Relaxed structures: Cr(110) on NbN(110) (rock salt structure)

The metal film is strained to fit the substrate, and the learned potential PET-MAD placed it. DFT then relaxed the substrate's upper half and the film's two nearest planes, with the rest of the film rigid.

The substrate's slab alone (42 N and 42 Nb atoms), relaxed in r2SCAN+rVV10:
84
Lattice="3.1134 8.8062 0 -9.3404 4.4031 0 0 0 26.7404" pbc="T T F"
N -3.114 2.194 5.5
N 0 2.194 5.5
N -6.227 6.598 5.5
N -3.114 6.598 5.5
N 0 6.598 5.5
N -6.227 11.001 5.5
N -3.114 11.001 5.5
Nb 0 0.022 5.72
Nb -6.227 4.425 5.72
Nb -3.114 4.425 5.72
Nb 0 4.425 5.72
Nb -6.227 8.828 5.72
Nb -3.114 8.828 5.72
Nb 0 8.828 5.72
Nb -1.557 1.99 6.86
Nb -7.784 6.393 6.86
Nb -4.67 6.393 6.86
Nb -1.557 6.393 6.86
Nb 1.556 6.393 6.86
Nb -4.67 10.796 6.86
Nb -1.557 10.796 6.86
N -7.784 4.137 7.06
N -4.67 4.137 7.06
N -1.557 4.137 7.06
N -7.784 8.54 7.06
N -4.67 8.54 7.06
N -1.557 8.54 7.06
N 1.557 8.54 7.06
Nb 0 0 8.599
N -3.113 2.201 8.599
N 0 2.201 8.599
Nb -6.227 4.403 8.599
Nb -3.113 4.403 8.599
Nb 0 4.403 8.599
N -6.227 6.605 8.599
N -3.113 6.605 8.599
N 0 6.605 8.599
Nb -6.227 8.806 8.599
Nb -3.113 8.806 8.599
Nb 0 8.806 8.599
N -6.227 11.008 8.599
N -3.113 11.008 8.599
Nb -4.671 6.288 10.018
Nb -1.561 6.318 10.043
Nb -4.652 10.767 10.049
Nb -1.543 1.946 10.058
Nb 1.542 6.332 10.051
Nb -7.801 6.364 10.068
N -4.675 8.544 10.114
N -1.565 8.573 10.138
Nb -1.554 10.821 10.068
N -1.566 4.144 10.191
N -7.765 4.173 10.192
N -4.673 4.152 10.185
N 1.566 8.543 10.152
N -7.773 8.554 10.157
N -3.14 6.366 11.638
N -6.23 10.836 11.649
N 0.01 2.043 11.677
N -3.108 2.133 11.65
N -6.202 6.339 11.653
N -0.01 6.472 11.652
N -3.114 10.877 11.663
Nb -6.145 8.58 11.809
Nb -3.164 8.61 11.791
Nb -0.026 8.7 11.803
Nb 0.075 4.253 11.858
Nb 3.041 8.636 11.865
Nb -6.277 4.238 11.998
Nb -3.07 4.239 11.995
Nb 1.567 6.383 13.04
Nb -1.571 6.632 13.044
Nb -1.552 10.615 13.047
Nb -1.554 1.701 13.067
N -7.838 4.182 13.127
N -1.503 4.252 13.124
Nb -4.666 6.64 13.092
Nb -7.774 6.711 13.075
Nb -4.678 10.567 13.063
N -4.672 4.197 13.161
N 1.511 8.471 13.358
N -1.577 8.611 13.365
N -7.737 8.725 13.378
N -4.649 8.613 13.481

The substrate's slab alone (42 N and 42 Nb atoms), relaxed in r2SCAN+rVV10:
84
Lattice="3.1134 8.8062 0 -9.3404 4.4031 0 0 0 26.7404" pbc="T T F"
N -3.114 2.194 5.5
N 0 2.194 5.5
N -6.227 6.598 5.5
N -3.114 6.598 5.5
N 0 6.598 5.5
N -6.227 11.001 5.5
N -3.114 11.001 5.5
Nb 0 0.022 5.72
Nb -6.227 4.425 5.72
Nb -3.114 4.425 5.72
Nb 0 4.425 5.72
Nb -6.227 8.828 5.72
Nb -3.114 8.828 5.72
Nb 0 8.828 5.72
Nb -1.557 1.99 6.86
Nb -7.784 6.393 6.86
Nb -4.67 6.393 6.86
Nb -1.557 6.393 6.86
Nb 1.556 6.393 6.86
Nb -4.67 10.796 6.86
Nb -1.557 10.796 6.86
N -7.784 4.137 7.06
N -4.67 4.137 7.06
N -1.557 4.137 7.06
N -7.784 8.54 7.06
N -4.67 8.54 7.06
N -1.557 8.54 7.06
N 1.557 8.54 7.06
Nb 0 0 8.599
N -3.113 2.201 8.599
N 0 2.201 8.599
Nb -6.227 4.403 8.599
Nb -3.113 4.403 8.599
Nb 0 4.403 8.599
N -6.227 6.605 8.599
N -3.113 6.605 8.599
N 0 6.605 8.599
Nb -6.227 8.806 8.599
Nb -3.113 8.806 8.599
Nb 0 8.806 8.599
N -6.227 11.008 8.599
N -3.113 11.008 8.599
Nb -1.557 2.03 10.079
Nb -7.784 6.433 10.079
Nb -4.671 6.433 10.079
Nb -1.557 6.433 10.079
Nb 1.556 6.433 10.079
Nb -4.671 10.836 10.079
Nb -1.557 10.836 10.079
N -7.781 4.234 10.174
N -4.668 4.234 10.174
N -1.554 4.234 10.174
N -7.781 8.637 10.174
N -4.668 8.637 10.174
N -1.554 8.637 10.174
N 1.559 8.637 10.174
N -3.113 1.878 11.663
N 0 1.877 11.663
N -6.227 6.281 11.663
N -3.113 6.281 11.663
N 0 6.281 11.663
N -6.227 10.684 11.663
N -3.113 10.684 11.663
Nb -6.224 4.117 11.925
Nb -3.111 4.117 11.925
Nb 0.003 4.117 11.925
Nb -6.224 8.52 11.925
Nb -3.111 8.52 11.925
Nb 0.003 8.52 11.925
Nb -6.224 12.923 11.925
Nb -1.555 2.135 13.025
Nb -7.782 6.538 13.025
Nb -4.668 6.538 13.025
Nb -1.555 6.538 13.025
Nb 1.559 6.538 13.025
Nb -4.668 10.942 13.025
Nb -1.555 10.942 13.025
N -7.781 4.328 13.277
N -4.668 4.328 13.277
N -1.554 4.328 13.277
N -7.781 8.731 13.277
N -4.668 8.731 13.277
N -1.554 8.731 13.277
N 1.559 8.731 13.277

The strained film alone (64 Cr atoms), relaxed in r2SCAN+rVV10:
64
Lattice="3.1134 8.8062 0 -9.3404 4.4031 0 0 0 26.7404" pbc="T T F"
Cr -0.925 2.796 15.485
Cr -3.26 3.897 15.485
Cr 1.021 4.447 15.485
Cr -5.595 4.997 15.485
Cr -1.314 5.548 15.485
Cr -7.93 6.098 15.485
Cr -3.649 6.649 15.485
Cr 0.632 7.199 15.485
Cr -5.985 7.749 15.485
Cr -1.703 8.3 15.485
Cr 2.577 8.85 15.485
Cr -4.039 9.4 15.485
Cr 0.242 9.951 15.485
Cr -6.374 10.501 15.485
Cr -2.093 11.052 15.485
Cr -4.428 12.152 15.485
Cr -0.731 1.42 17.571
Cr -3.066 2.521 17.571
Cr -5.401 3.621 17.571
Cr -1.12 4.172 17.571
Cr -7.736 4.722 17.571
Cr -3.455 5.273 17.571
Cr 0.826 5.823 17.571
Cr -5.79 6.373 17.571
Cr -1.509 6.924 17.571
Cr -8.125 7.474 17.571
Cr -3.844 8.024 17.571
Cr 0.437 8.575 17.571
Cr -6.179 9.125 17.571
Cr -1.898 9.676 17.571
Cr -4.234 10.776 17.571
Cr -6.569 11.877 17.571
Cr -0.926 2.796 19.659
Cr -3.261 3.897 19.659
Cr 1.02 4.447 19.659
Cr -5.596 4.997 19.659
Cr -1.315 5.548 19.659
Cr -7.931 6.098 19.659
Cr -3.65 6.649 19.659
Cr 0.631 7.199 19.659
Cr -5.985 7.749 19.659
Cr -1.704 8.3 19.659
Cr 2.577 8.85 19.659
Cr -4.039 9.4 19.659
Cr 0.242 9.951 19.659
Cr -6.374 10.501 19.659
Cr -2.093 11.052 19.659
Cr -4.428 12.152 19.659
Cr -0.731 1.42 21.741
Cr -3.066 2.521 21.741
Cr -5.401 3.621 21.741
Cr -1.12 4.172 21.741
Cr -7.736 4.722 21.741
Cr -3.455 5.273 21.741
Cr 0.826 5.823 21.741
Cr -5.79 6.373 21.741
Cr -1.509 6.924 21.741
Cr -8.126 7.474 21.741
Cr -3.845 8.025 21.741
Cr 0.437 8.575 21.741
Cr -6.18 9.125 21.741
Cr -1.899 9.676 21.741
Cr -4.234 10.776 21.741
Cr -6.569 11.877 21.741
